Relaxed structures from a DFT study of interstitial P in HfZrO4 (P21)

They can include metastable forms and reference structures, such as a clean host or a free molecule. Learned potentials proposed many of the starting structures, and made any amorphous part.

A periodic cell (Hf16O64PZr16, charge +4, atomic moments summing to 0.8 μB), relaxed in r2SCAN:
97
Lattice="-0.0046 0 10.5321 10.0993 0 5.2652 -0.0023 10.1551 5.266" pbc="T T T"
O 2.105 0.673 1.84
Zr 1.152 2.616 2.503
Zr 3.876 0.021 3.28
O 2.901 3.207 3.366
O 0.204 1.289 3.884
O 0.184 6.363 3.876
O 5.304 1.337 4.006
O 0.213 3.842 4.05
O 2.84 5.793 4.525
O 7.931 0.737 4.577
O 2.777 0.851 4.725
Hf 3.896 2.642 5.179
Hf 1.152 5.109 5.447
Hf 1.093 0.009 5.515
Hf 6.271 0.03 5.501
O 7.226 3.292 5.991
O 2.207 3.367 6.034
O 2.341 8.711 5.966
O 4.879 6.407 6.443
O 4.829 1.294 6.524
O 9.802 1.332 6.531
O 4.87 3.852 6.686
O 2.193 5.949 7.132
O 7.17 0.704 7.248
O 7.21 5.815 7.201
O 2.108 0.701 7.321
Zr 1.151 2.586 7.731
Zr 6.223 2.567 7.769
Zr 1.15 7.647 7.808
Zr 6.254 7.576 7.753
Zr 3.846 5.125 8.034
Zr 8.909 0.028 8.104
Zr 8.929 5.101 8.059
O 2.874 3.231 8.64
O 7.943 3.264 8.623
O 7.915 8.322 8.587
O 2.886 8.331 8.668
O 0.143 1.321 9.145
O 0.188 6.392 9.143
O 5.202 6.358 9.109
O 5.161 1.29 9.206
O 0.178 3.847 9.317
O 5.254 3.853 9.309
O 0.179 8.921 9.357
O 5.271 8.876 9.357
O 7.931 0.762 9.844
O 2.844 5.773 9.821
O 7.892 5.826 9.821
O 2.899 0.545 10.07
Hf 3.892 2.69 10.342
Hf 8.886 7.581 10.349
Hf 8.938 2.591 10.359
Hf 3.852 7.537 10.41
Hf 0.79 0.053 10.643
Hf 1.153 5.088 10.708
Hf 6.252 5.059 10.704
O 7.229 3.242 11.245
O 2.183 8.383 11.246
O 7.262 8.377 11.238
O 2.178 3.263 11.252
O 4.867 6.298 11.723
O 4.49 1.15 11.774
O 9.844 1.299 11.773
O 9.912 6.401 11.753
O 4.872 3.742 11.922
O 9.894 3.852 11.912
O 4.851 8.872 11.896
O 9.922 8.91 11.922
O 7.035 0.69 12.446
O 2.152 5.795 12.438
O 7.222 5.777 12.439
Zr 1.157 7.624 12.976
Zr 6.267 7.619 12.963
Zr 6.264 2.578 13.063
Zr 3.894 10.12 13.243
Zr 8.822 0.03 13.304
Zr 3.846 5.035 13.291
Zr 8.926 5.128 13.325
O 7.923 3.274 13.884
O 2.871 8.307 13.863
O 7.957 8.33 13.881
O 5.236 6.325 14.344
O 5.287 8.88 14.471
O 5.236 3.847 14.602
O 0.113 8.89 14.571
O 7.902 5.828 15.101
Hf 3.934 7.488 15.444
Hf 8.892 2.614 15.641
Hf 8.896 7.625 15.641
Hf 6.283 10.15 15.872
Hf 6.236 5.09 15.968
O 7.164 8.372 16.489
P 3.324 10.054 16.763
O 4.651 9.003 16.851
O 9.892 6.368 17.002
O 9.904 3.84 17.189
O 9.857 8.905 17.206

A periodic cell (Hf16O64PZr16, charge -2, atomic moments summing to 0.6 μB), relaxed in r2SCAN:
97
Lattice="-0.0046 0 10.5321 10.0993 0 5.2652 -0.0023 10.1551 5.266" pbc="T T T"
Zr 1.26 2.684 2.463
O 2.91 3.386 3.458
O 5.329 1.381 3.899
O 0.205 6.394 3.925
O 0.246 1.331 3.951
O 0.231 3.879 4.099
O 2.949 5.775 4.621
O 7.942 0.765 4.665
P 3.016 0.451 4.78
Hf 3.985 2.774 5.136
Hf 6.188 0.062 5.417
Hf 1.233 5.122 5.49
O 2.124 8.104 5.797
O 2.24 3.293 6.04
O 7.265 3.298 6
O 4.862 1.36 6.507
O 4.88 6.373 6.511
O 10.017 1.32 6.571
O 4.913 3.885 6.736
O 7.226 0.719 7.228
O 7.23 5.805 7.244
O 2.028 0.632 7.319
O 2.15 5.691 7.263
O 1.763 9.703 7.585
Zr 1.251 7.676 7.728
Zr 1.21 2.581 7.799
Zr 6.237 2.577 7.808
Zr 6.229 7.666 7.767
Zr 3.829 10.103 7.786
Zr 3.861 0.043 8.075
Zr 8.977 0.043 8.07
Zr 8.94 5.137 8.122
Zr 3.89 5.145 8.168
O 3.181 7.922 8.443
O 7.976 3.264 8.637
O 7.984 8.301 8.642
O 2.929 3.163 8.688
O 5.232 1.288 9.134
O 0.191 6.416 9.149
O 5.315 6.365 9.209
O 5.37 8.943 9.229
O 0.22 1.349 9.251
O 5.255 3.823 9.398
O 0.221 3.895 9.365
O 0.069 8.902 9.405
O 2.903 0.568 9.882
O 7.973 0.782 9.86
O 2.905 5.811 9.909
O 7.932 5.788 9.894
Hf 3.854 7.706 10.332
Hf 8.968 2.624 10.385
Hf 8.925 7.637 10.398
Hf 3.773 2.464 10.533
Hf 6.212 5.093 10.738
Hf 1.171 5.227 10.733
Hf 0.809 10.125 10.849
O 2.186 3.55 11.227
O 2.041 8.159 11.203
O 7.192 8.357 11.207
O 7.298 3.313 11.267
O 5.083 1.275 11.67
O 4.834 6.391 11.75
O 9.934 6.37 11.778
O 9.792 1.355 11.872
O 9.759 8.873 11.892
O 4.842 8.956 11.887
O 4.874 3.8 11.998
O 9.957 3.85 11.951
O 2.719 1.485 12.154
O 7.245 0.632 12.509
O 7.216 5.811 12.494
O 2.112 5.799 12.566
Zr 6.287 2.539 13.023
Zr 6.227 7.683 12.969
Zr 1.19 7.656 13.06
Zr 3.894 5.147 13.332
Zr 8.954 5.114 13.334
Zr 8.926 0.062 13.476
O 2.972 8.275 13.806
O 8.016 3.227 13.902
O 7.901 8.353 13.896
O 5.275 6.407 14.416
O 5.274 8.935 14.53
O 5.344 3.922 14.597
O 0.222 8.951 14.658
O 7.934 5.799 15.123
Hf 3.922 7.606 15.589
Hf 8.881 7.592 15.649
Hf 8.983 2.599 15.684
Hf 6.304 10.153 15.917
Hf 6.261 5.125 16.028
Hf 1.224 10.088 16.128
O 7.224 8.321 16.502
O 9.856 6.394 17.07
O 4.874 8.871 17.063
O 9.91 3.866 17.226
O 9.808 8.884 17.309
